Relaxed structures: InAs0.6875P0.3125/GaAs0.125P0.125Sb0.75 on InP(110)

Each layer is strained to the substrate's lattice, and an alloy is one quasirandom cell.

Bulk GaAs0.125P0.125Sb0.75, strained in its (110) plane (2 As, 16 Ga, 2 P and 12 Sb atoms), relaxed in r2SCAN+rVV10:
32
Lattice="8.3226 0 0 0 11.77 0 0 0 8.5125" pbc="T T T"
As 2.048 4.429 1.112
P 6.283 4.423 1.116
Ga 4.217 5.693 1.103
Sb 2.033 10.268 1.106
Sb 6.288 10.269 1.104
Ga 4.161 11.737 1.087
Ga 8.322 0.096 1.163
Ga 8.276 5.818 1.188
Sb 4.169 1.525 3.146
As 8.311 1.542 3.144
Ga 1.992 2.959 3.091
Ga 6.327 3 3.05
P 8.311 7.272 3.144
Sb 4.166 7.289 3.169
Ga 1.927 8.67 3.165
Ga 6.389 8.683 3.172
Ga 8.315 0.156 5.212
Ga 8.317 6.005 5.162
Ga 4.168 0.036 5.291
Sb 2.035 4.406 5.289
Sb 6.286 4.4 5.297
Ga 4.163 5.863 5.318
Sb 2.037 10.28 5.268
Sb 6.286 10.281 5.266
Sb 4.172 1.527 7.491
Sb 8.316 1.516 7.486
Sb 4.17 7.29 7.497
Sb 8.315 7.271 7.467
Ga 2.055 8.829 7.46
Ga 6.268 8.841 7.451
Ga 2.053 3.069 7.564
Ga 6.276 3.106 7.618

A superlattice of the two layers (26 As, 32 Ga, 32 In, 14 P and 24 Sb atoms), relaxed in r2SCAN:
128
Lattice="8.3226 0 0 0 11.77 0 0 0 34.3642" pbc="T T T"
As 2.093 4.291 1.076
As 6.23 4.294 1.058
In 0.002 5.824 1.112
As 2.09 10.187 1.098
P 6.237 10.192 1.11
In 4.204 11.695 1.106
In 8.285 11.668 1.141
In 4.159 5.862 1.174
As 4.168 1.301 3.315
As 8.317 1.302 3.346
In 2.084 2.838 3.264
In 6.24 2.851 3.26
As 8.313 7.265 3.294
In 2.08 8.794 3.33
In 6.243 8.828 3.288
As 4.172 7.267 3.375
As 2.085 4.282 5.455
As 6.24 4.277 5.455
In 8.317 5.814 5.466
P 2.075 10.18 5.474
P 6.248 10.171 5.472
In 4.167 11.613 5.483
In 4.17 5.832 5.564
In 8.318 11.642 5.551
As 4.167 1.32 7.635
In 2.035 2.808 7.62
In 6.286 2.821 7.625
As 8.314 7.254 7.639
In 2.117 8.74 7.578
In 6.208 8.775 7.615
P 8.315 1.316 7.651
P 4.172 7.268 7.657
As 2.084 4.283 9.785
As 6.24 4.283 9.803
In 0.002 5.829 9.834
In 4.161 5.852 9.777
As 2.075 10.168 9.771
P 6.248 10.174 9.755
In 4.201 11.646 9.806
In 8.283 11.675 9.772
In 6.247 8.852 11.934
As 4.167 1.282 12.001
As 8.318 1.272 12.017
In 2.082 2.819 11.952
In 6.242 2.83 11.985
As 4.172 7.284 11.983
As 8.313 7.28 12.013
In 2.077 8.817 12.007
As 2.095 4.275 14.115
P 6.24 10.182 14.115
As 6.229 4.27 14.158
In 4.167 5.833 14.166
In 8.318 5.78 14.158
P 2.086 10.18 14.163
In 4.166 11.65 14.213
In 8.32 11.65 14.266
In 2.118 8.669 16.212
In 6.21 8.687 16.17
P 8.315 1.418 16.342
In 2.035 2.915 16.346
P 4.175 7.165 16.331
As 4.171 1.401 16.368
In 6.291 2.947 16.411
As 8.315 7.171 16.373
Ga 4.216 5.816 18.307
Ga 4.162 0.032 18.377
Ga 8.32 0.224 18.361
As 2.047 4.537 18.438
Sb 2.018 10.364 18.406
Sb 6.303 10.359 18.39
P 6.282 4.534 18.456
Ga 8.275 5.921 18.491
Sb 4.168 1.623 20.42
As 8.31 1.648 20.383
Ga 1.995 3.067 20.405
Ga 6.32 3.111 20.373
Sb 4.165 7.405 20.399
P 8.311 7.379 20.442
Ga 1.92 8.785 20.472
Ga 6.395 8.797 20.475
Ga 8.314 0.259 22.456
Ga 8.317 6.102 22.451
Ga 4.167 0.138 22.566
Sb 2.039 4.511 22.598
Sb 6.28 4.508 22.605
Ga 4.162 5.979 22.561
Sb 2.035 10.386 22.573
Sb 6.286 10.386 22.574
Sb 8.314 1.614 24.742
Sb 4.172 1.626 24.766
Sb 4.169 7.404 24.755
Sb 8.314 7.382 24.75
Ga 2.052 8.94 24.768
Ga 6.269 8.956 24.771
Ga 2.054 3.166 24.864
Ga 6.275 3.203 24.91
Ga 4.16 0.073 26.875
Ga 8.321 0.203 26.941
As 2.049 4.537 26.914
P 6.279 4.533 26.902
Ga 4.216 5.804 26.874
Sb 2.033 10.373 26.933
Ga 8.274 5.922 26.972
Sb 6.286 10.372 26.952
Ga 6.321 3.12 28.835
Sb 4.168 1.638 28.93
As 8.311 1.669 28.907
Ga 1.995 3.084 28.906
P 8.309 7.369 28.927
Sb 4.164 7.377 28.965
Ga 1.926 8.76 28.991
Ga 6.386 8.775 29.032
Ga 8.315 0.252 30.937
Ga 4.167 0.082 31.021
Ga 8.316 6.134 30.952
Sb 2.027 4.518 31.125
Sb 6.294 4.512 31.084
Ga 4.166 5.972 31.137
Sb 2.021 10.378 31.087
Sb 6.301 10.373 31.139
Sb 4.168 1.543 33.204
Sb 8.319 1.525 33.235
Sb 8.312 7.461 33.218
Ga 2.065 3.066 33.332
Ga 6.261 3.079 33.302
Sb 4.172 7.485 33.27
Ga 2.062 8.992 33.344
Ga 6.263 9.025 33.429
